Relaxed structures from a DFT study of atomic H adsorbed on β-Si3N4(0001) with 6.0 NH2 and 6.0 NH per nm²

They can include metastable forms and reference structures, such as a clean host or a free molecule. Learned potentials proposed many of the starting structures, and made any amorphous part.

A slab (H46N69Si45, net moment 1 μB), relaxed in r2SCAN+rVV10 with the first 60 atoms held:
160
Lattice="13.1581 0 0 -6.5791 11.3953 0 0 0 26" pbc="T T F"
H 10.907 0.976 5
H 6.859 1.361 5
H 1.971 1.461 5
H 4.328 4.775 5
H 0.28 5.159 5
H 8.55 5.26 5
H -2.251 8.573 5
H 6.859 8.957 5
H 1.971 9.058 5
H 4.546 1.866 5.36
H -0.657 2.727 5.36
H 9.268 3.005 5.359
H -2.033 5.664 5.36
H 5.922 6.525 5.36
H 2.689 6.803 5.359
H 4.546 9.463 5.36
H -0.657 10.323 5.36
H -3.89 10.602 5.359
N 8.772 0 6.197
Si 10.487 0.212 6.197
Si 7.731 1.379 6.197
Si 1.52 2.207 6.197
N -0.203 2.392 6.197
N 4.609 2.426 6.197
N 8.752 2.779 6.197
N 2.193 3.798 6.197
Si 3.908 4.011 6.197
Si 1.152 5.177 6.197
Si 8.099 6.006 6.197
N -1.97 6.225 6.197
N 6.376 6.191 6.197
N 2.173 6.577 6.197
N -4.386 7.597 6.197
Si -2.672 7.809 6.197
Si 7.731 8.975 6.197
Si 1.52 9.804 6.197
N -0.203 9.989 6.197
N 4.609 10.023 6.197
N -4.406 10.375 6.197
N 4.386 0 7.649
N 10.985 1.02 7.649
N 1.97 1.372 7.649
N 6.782 1.406 7.649
Si 5.059 1.591 7.649
Si -1.152 2.42 7.649
Si 9.251 3.586 7.649
N -2.193 3.799 7.649
N 4.406 4.818 7.649
N 0.203 5.205 7.649
N 8.549 5.171 7.649
Si -1.52 5.389 7.649
Si 5.427 6.218 7.649
Si 2.672 7.384 7.649
N 4.386 7.597 7.649
N -2.173 8.617 7.649
N 1.97 8.969 7.649
N 6.782 9.003 7.649
Si 5.059 9.188 7.649
Si -1.152 10.017 7.649
Si -3.908 11.183 7.649
N 8.77 0.001 9.125
Si 10.49 0.203 9.103
Si 7.738 1.39 9.103
Si 1.502 2.204 9.105
N -0.221 2.392 9.097
N 4.62 2.415 9.098
N 8.757 2.793 9.095
N 2.195 3.796 9.131
Si 3.911 3.996 9.088
Si 1.155 5.185 9.104
Si 8.089 6.005 9.103
N -1.962 6.21 9.095
N 6.361 6.19 9.095
N 2.185 6.585 9.099
N -4.386 7.595 9.126
Si -2.665 7.796 9.103
Si 7.74 8.987 9.102
Si 1.505 9.806 9.104
N -0.221 9.987 9.096
N 4.617 10.013 9.093
N -4.4 10.391 9.096
N 4.41 4.811 10.547
Si 5.418 6.225 10.548
N 10.986 1.001 10.555
N 1.95 1.38 10.561
N 6.796 1.417 10.558
Si 5.082 1.578 10.555
Si -1.17 2.407 10.559
Si 9.24 3.598 10.562
N 10.959 3.797 10.649
N 0.214 5.2 10.556
N 8.517 5.17 10.56
Si -1.507 5.383 10.559
Si 2.667 7.408 10.553
N 4.387 7.606 10.642
N -2.177 8.599 10.556
N 1.957 8.979 10.558
N 6.796 9.01 10.554
Si 5.079 9.194 10.554
Si -1.167 9.999 10.558
Si -3.915 11.2 10.56
N 4.384 0 10.651
N -0.167 2.409 11.942
N 4.567 2.457 11.941
N 8.739 2.724 11.941
Si 3.843 3.986 11.936
N -2.015 6.254 11.936
N 2.172 6.514 11.923
N -0.164 10 11.938
N 4.569 10.056 11.936
N -4.414 10.33 11.941
Si 10.477 0.231 12.026
Si 7.72 1.354 12.03
Si 1.52 2.19 12.036
Si 1.124 5.17 12.034
Si 8.118 6.003 12.029
N 6.4 6.222 11.963
Si -2.687 7.824 12.025
Si 7.723 8.966 12.022
Si 1.529 9.807 12.025
N 2.176 3.797 12.176
N 8.762 7.595 12.167
N 2.196 11.39 12.168
H 4.152 1.824 12.627
H 9.482 2.701 12.638
H -0.522 3.051 12.649
H -2.401 5.624 12.639
H 6.134 7.004 12.573
H 4.223 9.416 12.647
H -3.669 10.298 12.637
H -0.51 10.659 12.635
H 2.541 6.912 12.78
H 5.452 5.198 13.186
N 10.899 1.124 13.436
N 6.728 1.247 13.433
N 2.112 1.398 13.439
N 4.522 4.798 13.448
N 8.667 5.177 13.434
N -2.27 8.725 13.431
N 6.717 8.865 13.419
N 0.162 5.107 13.452
N 2.045 8.972 13.454
H 1.812 0.456 13.642
H 11.872 1.306 13.633
H 8.353 4.232 13.597
H -0.507 5.843 13.623
H -1.299 8.934 13.609
H 6.078 9.621 13.616
H 6.082 1.988 13.662
H 3.956 5.568 13.838
H 1.471 8.213 13.801
H 4.638 4.121 14.22
H 2.276 9.579 14.23
H 7.197 0.922 14.268
H 10.395 0.88 14.277
H 2.158 1.961 14.279
H 0.655 4.852 14.299
H 8.635 5.718 14.288
H -2.746 8.45 14.28
H 7.175 8.55 14.263

A slab (H46N69Si45, net moment 1 μB), relaxed in r2SCAN+rVV10 with the first 60 atoms held:
160
Lattice="13.1581 0 0 -6.5791 11.3953 0 0 0 26" pbc="T T F"
H 10.907 0.976 5
H 6.859 1.361 5
H 1.971 1.461 5
H 4.328 4.775 5
H 0.28 5.159 5
H 8.55 5.26 5
H -2.251 8.573 5
H 6.859 8.957 5
H 1.971 9.058 5
H 4.546 1.866 5.36
H -0.657 2.727 5.36
H 9.268 3.005 5.359
H -2.033 5.664 5.36
H 5.922 6.525 5.36
H 2.689 6.803 5.359
H 4.546 9.463 5.36
H -0.657 10.323 5.36
H -3.89 10.602 5.359
N 8.772 0 6.197
Si 10.487 0.212 6.197
Si 7.731 1.379 6.197
Si 1.52 2.207 6.197
N -0.203 2.392 6.197
N 4.609 2.426 6.197
N 8.752 2.779 6.197
N 2.193 3.798 6.197
Si 3.908 4.011 6.197
Si 1.152 5.177 6.197
Si 8.099 6.006 6.197
N -1.97 6.225 6.197
N 6.376 6.191 6.197
N 2.173 6.577 6.197
N -4.386 7.597 6.197
Si -2.672 7.809 6.197
Si 7.731 8.975 6.197
Si 1.52 9.804 6.197
N -0.203 9.989 6.197
N 4.609 10.023 6.197
N -4.406 10.375 6.197
N 4.386 0 7.649
N 10.985 1.02 7.649
N 1.97 1.372 7.649
N 6.782 1.406 7.649
Si 5.059 1.591 7.649
Si -1.152 2.42 7.649
Si 9.251 3.586 7.649
N -2.193 3.799 7.649
N 4.406 4.818 7.649
N 0.203 5.205 7.649
N 8.549 5.171 7.649
Si -1.52 5.389 7.649
Si 5.427 6.218 7.649
Si 2.672 7.384 7.649
N 4.386 7.597 7.649
N -2.173 8.617 7.649
N 1.97 8.969 7.649
N 6.782 9.003 7.649
Si 5.059 9.188 7.649
Si -1.152 10.017 7.649
Si -3.908 11.183 7.649
N 8.772 0 9.131
Si 10.493 0.2 9.102
Si 7.738 1.39 9.102
Si 1.506 2.208 9.102
N -0.219 2.392 9.095
N 4.617 2.413 9.095
N 8.759 2.792 9.094
N 2.193 3.799 9.131
Si 3.914 3.999 9.102
Si 1.159 5.189 9.102
Si 8.085 6.007 9.102
N -1.962 6.212 9.095
N 6.36 6.19 9.095
N 2.181 6.591 9.095
N -4.386 7.597 9.131
Si -2.665 7.797 9.102
Si 7.738 8.987 9.102
Si 1.506 9.805 9.102
N -0.219 9.988 9.095
N 4.617 10.01 9.095
N -4.399 10.39 9.095
N 4.386 0 10.649
N 10.99 1.002 10.556
N 1.952 1.377 10.557
N 6.795 1.419 10.557
Si 5.075 1.587 10.557
Si -1.164 2.408 10.555
Si 9.246 3.603 10.555
N -2.193 3.799 10.646
N 4.41 4.801 10.557
N 0.216 5.218 10.556
N 8.531 5.175 10.556
Si -1.504 5.385 10.555
Si 5.416 6.207 10.557
Si 2.667 7.4 10.557
N 4.386 7.597 10.649
N -2.169 8.599 10.557
N 1.952 8.974 10.557
N 6.795 9.016 10.557
Si 5.075 9.184 10.557
Si -1.164 10.005 10.557
Si -3.912 11.199 10.557
N -0.159 2.422 11.937
N 4.563 2.453 11.938
N 8.755 2.725 11.936
N -2.018 6.249 11.937
N 6.422 6.218 11.939
N 2.174 6.524 11.938
N -0.157 10.015 11.938
N 4.562 10.049 11.939
N -4.407 10.322 11.938
Si 10.477 0.227 12.02
Si 7.726 1.364 12.018
Si 1.535 2.211 12.018
Si 3.897 4.025 12.02
Si 1.144 5.162 12.02
Si 8.116 6.007 12.02
Si -2.682 7.822 12.018
Si 7.723 8.96 12.02
Si 1.537 9.806 12.02
N 8.772 0 12.185
N 2.193 3.799 12.185
N -4.386 7.597 12.185
H 4.163 1.818 12.628
H 9.511 2.682 12.619
H -0.499 3.098 12.62
H -2.433 5.617 12.62
H 2.93 6.479 12.621
H 6.082 6.896 12.621
H 4.146 9.416 12.621
H -3.656 10.293 12.627
H -0.508 10.68 12.628
N 10.917 1.13 13.427
N 6.73 1.307 13.43
N 2.082 1.377 13.43
N 4.337 4.927 13.428
N 0.142 5.092 13.427
N 8.678 5.175 13.427
N -2.235 8.713 13.43
N 6.722 8.889 13.428
N 2.097 8.974 13.428
H 1.77 0.427 13.57
H 11.897 1.334 13.561
H 6.064 2.052 13.57
H 8.366 4.223 13.561
H 5.317 5.133 13.561
H -0.524 5.839 13.562
H 1.785 8.023 13.561
H -1.256 8.918 13.571
H 6.055 9.635 13.562
H -2.196 11.394 14.083
H 10.484 0.81 14.282
H 7.21 1.067 14.285
H 2.05 1.912 14.285
H 3.906 4.606 14.283
H 0.637 4.878 14.282
H 8.617 5.71 14.282
H -2.683 8.418 14.285
H 7.217 8.676 14.283
H 2.034 9.509 14.283
